Relaxed structures: R-3m RbLuS2(10-11) on I-42d MgGeP2(110)

4 cells of RbLuS2(10-11) on 3 of MgGeP2(110), with [1-210] along [1-10]; the film is strained by +3.3% and +2.9% in the plane and −1.6% along its normal. The learned potential PET-MAD placed the film on the substrate, for up to three pairs of terminations. DFT then relaxed up to 6 Å on each side of the interface, with the rest of the substrate held and the rest of the film rigid, and the same atoms of each slab alone.

The interface (27 Ge, 24 Lu, 27 Mg, 54 P, 24 Rb and 48 S atoms), relaxed in r2SCAN+rVV10:
204
Lattice="4.9471 6.4462 0 -15.0726 6.4462 0 0 0 51.2" pbc="T T F"
P -8.509 3.839 6.52
P -1.835 3.839 6.52
P -10.235 10.285 6.52
P -12.502 7.289 6.892
P -5.828 7.289 6.892
P 0.845 7.289 6.892
Mg -8.159 6.226 7.196
Mg -1.486 6.226 7.196
Mg -9.885 12.672 7.196
Ge -3.73 3.086 7.323
Ge -12.13 9.532 7.323
Ge -5.456 9.532 7.323
Mg -0.878 3.228 8.829
P -5.184 4.101 8.775
P 1.49 4.101 8.775
Mg -9.277 9.674 8.829
Mg -2.604 9.674 8.829
P -6.91 10.548 8.775
Ge -11.708 6.43 8.908
Ge -5.035 6.43 8.908
Ge 1.638 6.43 8.908
P -1.105 0.72 9.093
P -9.504 7.166 9.093
P -2.831 7.166 9.093
P -12.834 7.145 10.836
P -6.16 7.145 10.836
P 0.513 7.145 10.836
Mg -4.205 3.22 10.979
Mg 2.468 3.22 10.979
Ge -15.049 6.443 10.99
Ge -8.376 6.443 10.99
Ge -1.702 6.443 10.99
Mg -5.932 9.666 10.979
P -8.492 4.115 11.061
P -1.818 4.115 11.061
P -10.218 10.561 11.061
P -0.975 0.903 12.881
P -9.375 7.349 12.881
P -2.701 7.349 12.881
Ge -7.536 3.223 13.004
Ge -0.863 3.223 13.004
Mg -11.736 6.446 13.004
Mg -5.063 6.446 13.004
Mg 1.61 6.446 13.004
Ge -9.262 9.669 13.004
P -5.324 3.932 13.126
P 1.349 3.932 13.126
P -7.05 10.378 13.126
P -8.661 3.932 14.913
P -1.988 3.932 14.913
P -10.387 10.378 14.913
Mg 0 0 15.035
Ge -4.2 3.223 15.035
Ge 2.474 3.223 15.035
Mg -8.399 6.446 15.035
Mg -1.726 6.446 15.035
Ge -5.926 9.669 15.035
P -12.711 7.349 15.158
P -6.038 7.349 15.158
P 0.635 7.349 15.158
P -5.175 4.126 16.944
P 1.498 4.126 16.944
P -6.901 10.572 16.944
Mg -7.536 3.223 17.067
Mg -0.863 3.223 17.067
Ge -11.736 6.446 17.067
Ge -5.063 6.446 17.067
Ge 1.61 6.446 17.067
Mg -9.262 9.669 17.067
P -1.125 0.709 17.189
P -9.524 7.155 17.189
P -2.851 7.155 17.189
Mg -12.465 9.566 18.923
Ge -10.024 12.836 18.949
P -12.8 7.08 18.991
P 0.442 7.203 18.969
P -2.038 4.183 19.097
Ge -1.771 6.473 19.147
P -6.179 7.124 19.065
P -10.202 10.559 19.114
Mg -4.407 3.28 19.244
Ge -8.461 6.438 19.189
Mg -5.919 9.692 19.175
P -8.415 4.058 19.427
P -0.759 0.977 20.765
Ge -0.796 3.252 20.766
P 1.321 4.085 20.837
Mg 1.942 6.484 20.879
P -9.681 7.415 20.977
Ge -9.378 9.75 21.116
Mg -5.157 6.33 21.293
P -2.582 7.175 21.269
P -7.176 10.458 21.297
Mg -12.105 6.572 21.432
Ge -2.597 9.528 21.476
P -5.224 3.782 21.675
Ge -12.605 9.572 22.495
P -10.764 10.93 22.56
P -1.387 3.748 22.949
Mg -8.894 6.17 23.046
Mg -0.664 6.258 23.005
Ge -6.299 9.296 23.095
Mg -0.476 0.875 23.22
Ge -3.532 2.909 23.198
P -6.545 7.043 23.312
P 1.768 7.088 23.306
P -4.015 10.03 23.35
P -13.019 7.737 23.636
Rb -3.745 6.583 24.515
S -7.378 10.027 25.025
S -9.929 6.665 25.186
Rb -10.593 9.643 25.296
S -3.511 3.44 25.436
S -0.842 6.559 25.439
Lu -7.533 7.364 26.019
Lu -0.694 4.056 26.093
Lu 1.676 7.254 26.081
Lu -5.025 10.661 26.097
S -0.664 1.453 26.721
S 1.872 4.667 26.813
S -7.594 4.868 27.03
S -5.149 8.062 27.023
Rb -12.419 7.777 27.222
Rb -2.007 8.258 27.724
Rb -9.484 11.398 27.759
Rb -4.535 4.937 27.873
S -11.147 4.863 28.415
S -8.686 8.147 28.364
S -1.32 4.708 28.526
S 1.152 7.958 28.576
Lu -1.28 2.166 29.359
Lu 1.215 5.383 29.366
Lu -8.695 5.525 29.366
Lu -6.227 8.717 29.365
S 1.314 2.864 30.244
S -6.222 6.088 30.244
S 3.788 6.088 30.244
S -3.748 9.311 30.244
Rb -5.413 2.877 31.025
Rb -12.949 6.1 31.025
Rb -2.94 6.1 31.025
Rb -10.476 9.323 31.025
S -2.136 2.893 31.804
S -9.672 6.116 31.804
S 0.338 6.116 31.804
S -7.198 9.339 31.804
Lu 0.416 3.523 32.688
Lu -7.12 6.746 32.688
Lu 2.89 6.746 32.688
Lu -4.646 9.969 32.688
S 0.493 0.934 33.573
S -7.043 4.157 33.573
S 2.967 4.157 33.573
S -4.569 7.38 33.573
Rb -3.761 4.169 34.354
Rb -11.297 7.392 34.354
Rb -1.287 7.392 34.354
Rb -8.823 10.615 34.354
S -0.483 4.185 35.133
S -8.019 7.408 35.133
S 1.99 7.408 35.133
S -5.546 10.631 35.133
Lu -0.405 1.592 36.017
Lu -7.941 4.815 36.017
Lu 2.069 4.815 36.017
Lu -5.468 8.038 36.017
S -5.39 5.449 36.902
S -12.927 8.672 36.902
S -2.917 8.672 36.902
S -10.453 11.896 36.902
Rb -4.582 2.239 37.683
Rb -12.118 5.462 37.683
Rb -2.108 5.462 37.683
Rb -9.644 8.685 37.683
S -1.304 2.254 38.462
S -8.841 5.478 38.462
S 1.169 5.478 38.462
S -6.367 8.7 38.462
Lu 1.199 2.904 39.34
Lu -6.337 6.127 39.34
Lu 3.688 6.12 39.337
Lu -3.848 9.343 39.337
S -6.218 3.494 40.145
S -13.754 6.717 40.145
S -3.76 6.699 40.13
S -11.297 9.922 40.13
Rb -2.923 3.428 41.205
Rb -10.459 6.651 41.205
Rb -0.35 6.746 41.188
Rb -7.886 9.969 41.188
S 2.909 6.736 41.824
S -4.627 9.96 41.824
S 0.368 3.531 41.864
S -7.169 6.755 41.864
Lu 0.585 0.808 42.534
Lu -6.951 4.031 42.534
Lu 3.03 4.077 42.491
Lu -4.506 7.3 42.491
S -4.704 4.919 43.588
S -12.241 8.142 43.588
S -2.225 8.052 43.553
S -9.761 11.275 43.553
Rb -1.732 5.135 44.689
Rb -9.269 8.358 44.689

The strained slab of R-3m RbLuS2(10-11) alone (24 Lu, 24 Rb and 48 S atoms), relaxed in r2SCAN+rVV10:
96
Lattice="4.9471 6.4462 0 -15.0726 6.4462 0 0 0 34.56" pbc="T T F"
Rb -3.304 6.403 6.944
Rb -10.841 9.626 6.944
S -2.785 3.47 8.077
S -0.32 6.623 8.057
S -10.322 6.694 8.077
S -7.856 9.846 8.057
Lu -0.516 4.24 9.15
Lu -8.053 7.463 9.15
Lu 1.928 7.509 9.113
Lu -5.608 10.732 9.113
S -0.411 1.591 9.819
S -7.947 4.814 9.819
S 2.131 4.796 9.768
S -5.405 8.019 9.768
Rb -4.678 4.796 10.441
Rb -12.215 8.019 10.441
Rb -2.111 8.117 10.425
Rb -9.647 11.34 10.425
S -1.265 4.842 11.505
S 1.191 8.048 11.491
S -8.802 8.065 11.505
S -6.346 11.271 11.491
Lu -1.192 2.207 12.306
Lu -8.728 5.43 12.306
Lu 1.298 5.423 12.301
Lu -6.238 8.646 12.301
S 1.327 2.852 13.168
S -6.209 6.075 13.168
S 3.801 6.075 13.168
S -3.735 9.299 13.168
Rb -5.4 2.865 13.948
Rb -12.937 6.088 13.948
Rb -2.927 6.088 13.948
Rb -10.463 9.311 13.948
S -2.123 2.881 14.727
S -9.659 6.104 14.727
S 0.351 6.104 14.727
S -7.186 9.327 14.727
Lu 0.429 3.511 15.612
Lu -7.107 6.734 15.612
Lu 2.903 6.734 15.612
Lu -4.634 9.957 15.612
S 0.506 0.922 16.497
S -7.03 4.145 16.497
S 2.98 4.145 16.497
S -4.557 7.368 16.497
Rb -3.748 4.157 17.277
Rb -11.284 7.38 17.277
Rb -1.274 7.38 17.277
Rb -8.811 10.603 17.277
S -0.47 4.173 18.056
S -8.007 7.396 18.056
S 2.003 7.396 18.056
S -5.533 10.619 18.056
Lu -0.392 1.58 18.941
Lu -7.928 4.803 18.941
Lu 2.082 4.803 18.941
Lu -5.455 8.026 18.941
S -5.378 5.437 19.826
S -12.914 8.661 19.826
S -2.904 8.661 19.826
S -10.44 11.883 19.826
Rb -4.569 2.227 20.606
Rb -12.105 5.45 20.606
Rb -2.095 5.45 20.606
Rb -9.632 8.673 20.606
S -1.291 2.242 21.386
S -8.828 5.465 21.386
S 1.182 5.465 21.386
S -6.354 8.688 21.386
Lu 1.212 2.892 22.263
Lu -6.325 6.115 22.263
Lu 3.701 6.108 22.26
Lu -3.835 9.331 22.26
S -6.205 3.482 23.069
S -13.741 6.705 23.069
S -3.748 6.687 23.053
S -11.284 9.91 23.053
Rb -2.91 3.416 24.128
Rb -10.446 6.639 24.128
Rb -0.337 6.734 24.111
Rb -7.874 9.957 24.111
S 2.922 6.724 24.748
S -4.614 9.947 24.748
S 0.381 3.519 24.787
S -7.156 6.742 24.787
Lu 3.043 4.065 25.414
Lu -4.494 7.288 25.414
Lu 0.598 0.796 25.457
Lu -6.938 4.019 25.457
S -4.692 4.907 26.511
S -2.212 8.04 26.477
S -12.228 8.13 26.511
S -9.748 11.264 26.477
Rb -1.72 5.123 27.612
Rb -9.256 8.346 27.612
